Relaxed surfaces of CaNa3SbTe3Cs4 (P21/m)

Miller indices refer to the conventional cell with roughly a = 21.2 Å, b = 5.3 Å, c = 8.6 Å, beta = 90.1°. A slab's termination, or an adsorbate's site, needn't be the most stable one. Unless it was free, the lattice is the bulk crystal's, which may come from another functional.

A (001) slab (4 Ca, 16 Cs, 12 Na, 4 Sb and 12 Te atoms), relaxed in r2SCAN+rVV10:
48
Lattice="5.2988 0 0 0 21.1712 0 0 0 31.2502" pbc="T T F"
Cs 1.325 4.023 8.239
Cs 1.325 19.832 8.156
Cs 1.325 9.291 8.448
Cs 1.325 14.509 8.477
Sb 3.974 1.295 9.582
Te 3.974 6.667 9.591
Te 3.974 17.167 9.596
Te 3.974 11.915 9.666
Na 3.974 3.999 11.238
Ca 1.325 1.349 11.267
Na 1.325 6.626 11.286
Ca 3.974 19.816 11.295
Na 3.974 9.259 11.357
Na 1.325 11.891 11.385
Na 3.974 14.541 11.397
Na 1.325 17.167 11.365
Te 1.325 3.977 12.993
Sb 1.325 19.867 12.951
Te 1.325 9.235 13.061
Te 1.325 14.525 13.08
Cs 3.974 6.604 14.268
Cs 3.974 11.885 14.304
Cs 3.974 1.35 14.438
Cs 3.974 17.173 14.373
Cs 1.325 19.809 16.812
Cs 1.325 3.986 16.878
Cs 1.325 9.274 16.946
Cs 1.325 14.555 16.982
Te 3.974 6.634 18.17
Te 3.974 11.924 18.19
Sb 3.974 1.293 18.299
Te 3.974 17.182 18.257
Na 3.974 3.992 19.885
Na 1.325 6.618 19.853
Na 3.974 9.268 19.866
Na 1.325 11.901 19.893
Ca 1.325 1.343 19.955
Na 3.974 14.533 19.964
Na 1.325 17.16 20.013
Ca 3.974 19.81 19.983
Te 1.325 9.244 21.584
Te 1.325 3.992 21.654
Te 1.325 14.492 21.659
Sb 1.325 19.864 21.669
Cs 3.974 6.65 22.773
Cs 3.974 11.868 22.802
Cs 3.974 17.136 23.011
Cs 3.974 1.327 23.094

A (100) slab (2 Ca, 8 Cs, 6 Na, 2 Sb and 6 Te atoms), relaxed in r2SCAN+rVV10 with the first 12 atoms held:
24
Lattice="5.2988 0 0 0 8.6209 0 0 0 34.9394" pbc="T T F"
Na 3.974 0.002 13.44
Cs 1.325 5.634 13.431
Te 1.325 1.723 13.465
Te 3.974 6.876 16.045
Cs 3.974 2.969 16.081
Na 1.325 8.577 16.064
Te 1.325 1.691 18.702
Cs 1.325 5.578 18.698
Na 3.974 8.571 18.692
Ca 1.325 0.006 21.363
Cs 3.974 3.134 21.354
Sb 3.974 6.977 21.406
Cs 1.325 5.672 8.194
Na 3.974 0.581 8.292
Te 1.325 1.936 8.371
Te 3.974 6.969 10.686
Na 1.325 0.082 10.801
Cs 3.974 3.097 10.951
Cs 1.325 5.428 23.979
Sb 1.325 1.608 24.128
Ca 3.974 8.571 24.097
Te 3.974 6.775 26.589
Na 1.325 8.148 26.635
Cs 3.974 3.047 26.714

A (100) slab (2 Ca, 8 Cs, 6 Na, 2 Sb and 6 Te atoms), relaxed in r2SCAN+rVV10:
24
Lattice="5.2988 0 0 0 8.6209 0 0 0 34.9602" pbc="T T F"
Cs 1.325 5.906 8.155
Na 3.974 0.833 8.336
Te 1.325 2.201 8.463
Te 3.974 7.177 10.637
Na 1.325 0.272 10.824
Cs 3.974 3.316 11.045
Na 3.974 0.11 13.429
Cs 1.325 5.751 13.359
Te 1.325 1.843 13.569
Ca 1.325 0.056 16.135
Sb 3.974 7.023 16.086
Cs 3.974 3.181 16.199
Cs 1.325 5.46 18.762
Ca 3.974 8.585 18.825
Sb 1.325 1.618 18.874
Te 3.974 6.797 21.391
Na 1.325 8.531 21.531
Cs 3.974 2.889 21.601
Cs 1.325 5.325 23.915
Na 3.974 8.369 24.136
Te 1.325 1.464 24.323
Te 3.974 6.439 26.497
Na 1.325 7.807 26.624
Cs 3.974 2.734 26.805

A (001) slab (6 Ca, 24 Cs, 18 Na, 6 Sb and 18 Te atoms), relaxed in r2SCAN+rVV10 with the first 24 atoms held:
72
Lattice="5.2988 0 0 0 21.1712 0 0 0 39.8711" pbc="T T F"
Cs 1.325 19.798 16.811
Cs 1.325 4.017 16.885
Cs 1.325 9.283 16.943
Cs 1.325 14.524 16.973
Te 3.974 6.669 18.184
Te 3.974 11.908 18.218
Sb 3.974 1.307 18.283
Te 3.974 17.145 18.252
Ca 1.325 1.35 19.933
Na 3.974 4.021 19.877
Na 1.325 6.649 19.885
Na 3.974 9.273 19.932
Na 1.325 11.882 19.939
Ca 3.974 19.805 19.938
Na 3.974 14.506 19.986
Na 1.325 17.135 19.994
Te 1.325 4.01 21.619
Sb 1.325 19.848 21.589
Te 1.325 9.247 21.653
Te 1.325 14.486 21.687
Cs 3.974 6.631 22.898
Cs 3.974 11.872 22.928
Cs 3.974 17.138 22.986
Cs 3.974 1.357 23.06
Cs 1.325 4.023 8.239
Cs 1.325 19.832 8.156
Cs 1.325 9.291 8.448
Cs 1.325 14.509 8.477
Sb 3.974 1.295 9.582
Te 3.974 6.667 9.591
Te 3.974 17.167 9.596
Te 3.974 11.915 9.666
Na 3.974 3.999 11.238
Ca 1.325 1.349 11.267
Na 1.325 6.626 11.286
Ca 3.974 19.816 11.295
Na 3.974 9.259 11.357
Na 1.325 11.891 11.385
Na 3.974 14.541 11.397
Na 1.325 17.167 11.365
Te 1.325 3.977 12.993
Sb 1.325 19.867 12.951
Te 1.325 9.235 13.061
Te 1.325 14.525 13.08
Cs 3.974 6.604 14.268
Cs 3.974 11.885 14.304
Cs 3.974 1.35 14.438
Cs 3.974 17.173 14.373
Cs 1.325 19.805 25.433
Cs 1.325 3.982 25.499
Cs 1.325 9.27 25.567
Cs 1.325 14.551 25.603
Te 3.974 6.63 26.791
Te 3.974 11.92 26.811
Sb 3.974 1.289 26.92
Te 3.974 17.178 26.878
Na 3.974 3.988 28.506
Na 1.325 6.614 28.474
Na 3.974 9.264 28.487
Na 1.325 11.897 28.514
Ca 1.325 1.339 28.576
Na 3.974 14.529 28.585
Na 1.325 17.156 28.634
Ca 3.974 19.806 28.604
Te 1.325 9.24 30.205
Te 1.325 3.988 30.275
Te 1.325 14.488 30.28
Sb 1.325 19.86 30.29
Cs 3.974 6.646 31.394
Cs 3.974 11.864 31.423
Cs 3.974 17.132 31.632
Cs 3.974 1.323 31.715
